Relaxed surfaces of AlGa2Pt2 (P-3m1)

Miller indices refer to the conventional cell with roughly a = 4.2 Å, c = 5.2 Å. A slab's termination, or an adsorbate's site, needn't be the most stable one. Unless it was free, the lattice is the bulk crystal's, which may come from another functional.

A (01-11) slab (5 Al, 10 Ga and 10 Pt atoms), relaxed in r2SCAN:
25
Lattice="4.245 0 0 -2.1225 6.3506 0 0 0 28.0752" pbc="T T F"
Ga 2.122 3.722 7.434
Pt 0 5.105 7.719
Al 0 0.155 7.917
Pt 2.122 1.475 8.533
Ga 0 2.92 8.953
Ga 0 5.641 10.184
Pt 0 0.775 10.543
Al 2.122 2.205 10.973
Pt 0 3.553 11.57
Ga 2.122 5.07 11.987
Ga 0 1.343 13.099
Pt 2.122 2.856 13.513
Al 0 4.256 14.038
Pt 2.122 5.657 14.562
Ga 2.122 0.819 14.976
Ga 2.122 3.442 16.089
Pt 0 4.959 16.506
Al 2.122 6.308 17.102
Pt 2.122 1.387 17.533
Ga 0 2.871 17.891
Ga 0 5.593 19.122
Pt 0 0.687 19.543
Al 2.122 2.007 20.158
Pt 0 3.408 20.356
Ga 2.122 4.791 20.642

A (0001) slab (3 Al, 6 Ga and 6 Pt atoms), relaxed in r2SCAN:
15
Lattice="4.245 0 0 -2.1225 3.6763 0 0 0 28.2601" pbc="T T F"
Ga 0 2.451 7.158
Pt 2.122 1.225 8.039
Al 0 0 8.827
Pt 0 2.451 9.824
Ga 2.122 1.225 10.747
Ga 0 2.451 12.301
Pt 2.122 1.225 13.296
Al 0 0 14.13
Pt 0 2.451 14.964
Ga 2.122 1.225 15.959
Ga 0 2.451 17.513
Pt 2.122 1.225 18.436
Al 0 0 19.433
Pt 0 2.451 20.221
Ga 2.122 1.225 21.102

A (11-20) slab (6 Al, 12 Ga and 12 Pt atoms), relaxed in r2SCAN:
30
Lattice="5.1783 0 0 0 7.3525 0 0 0 24.8325" pbc="T T F"
Ga 1.838 2.529 7.033
Ga 3.341 4.824 7.033
Al 0 0 7.156
Pt 4.39 2.41 7.169
Pt 0.788 4.943 7.169
Ga 3.338 1.23 9.173
Al 0 3.676 9.207
Ga 1.84 6.123 9.173
Pt 0.858 1.203 9.329
Pt 4.32 6.149 9.329
Pt 4.339 2.457 11.341
Pt 0.84 4.896 11.341
Al 0 0 11.388
Ga 1.851 2.448 11.37
Ga 3.327 4.904 11.37
Al 0 3.676 13.444
Pt 0.84 1.219 13.491
Ga 3.327 1.228 13.462
Ga 1.851 6.125 13.462
Pt 4.339 6.133 13.491
Pt 4.32 2.473 15.503
Pt 0.858 4.88 15.503
Al 0 0 15.625
Ga 1.84 2.446 15.659
Ga 3.338 4.906 15.659
Pt 0.788 1.267 17.663
Al 0 3.676 17.676
Pt 4.39 6.086 17.663
Ga 3.341 1.148 17.799
Ga 1.838 6.205 17.799

A (02-21) slab (12 Al, 24 Ga and 24 Pt atoms), relaxed in r2SCAN:
60
Lattice="4.245 0 0 0 21.9794 0 0 0 24.6134" pbc="T T F"
Al 0 0.446 7.043
Ga 2.122 3.633 7.535
Ga 0 14.682 7.584
Pt 2.122 1.103 7.956
Pt 0 4.915 8.187
Pt 0 12.231 8.205
Pt 2.122 15.911 8.153
Al 2.122 6.224 8.75
Ga 2.122 13.414 8.663
Al 0 17.215 8.764
Ga 0 2.542 8.897
Ga 2.122 20.66 8.91
Ga 0 9.718 8.979
Pt 0 0.032 9.735
Pt 0 7.347 9.691
Pt 2.122 10.988 9.738
Pt 2.122 18.339 9.683
Al 2.122 1.224 10.55
Ga 2.122 8.639 10.524
Ga 0 19.636 10.525
Al 0 12.232 10.643
Ga 0 4.841 10.716
Ga 2.122 15.791 10.669
Pt 2.122 6.161 11.418
Pt 2.122 13.439 11.423
Pt 0 17.147 11.403
Pt 0 2.457 11.495
Ga 2.122 3.807 12.285
Al 0 7.371 12.301
Ga 2.122 10.875 12.309
Ga 0 14.794 12.304
Al 2.122 18.297 12.313
Ga 0 21.862 12.329
Pt 2.122 1.233 13.118
Pt 2.122 8.522 13.211
Pt 0 12.23 13.19
Pt 0 19.508 13.195
Ga 0 9.878 13.944
Ga 2.122 20.828 13.898
Al 2.122 13.437 13.971
Al 0 2.465 14.064
Ga 2.122 6.033 14.088
Ga 0 17.03 14.089
Pt 2.122 3.657 14.878
Pt 0 7.33 14.931
Pt 0 14.681 14.876
Pt 2.122 18.322 14.923
Ga 2.122 15.95 15.635
Ga 2.122 1.148 15.716
Ga 0 5.008 15.704
Al 2.122 8.453 15.85
Al 0 19.445 15.864
Ga 0 12.255 15.951
Pt 2.122 13.437 16.409
Pt 2.122 20.754 16.427
Pt 0 9.758 16.46
Pt 0 2.587 16.657
Ga 2.122 10.986 17.03
Ga 0 0.057 17.079
Al 2.122 3.244 17.57
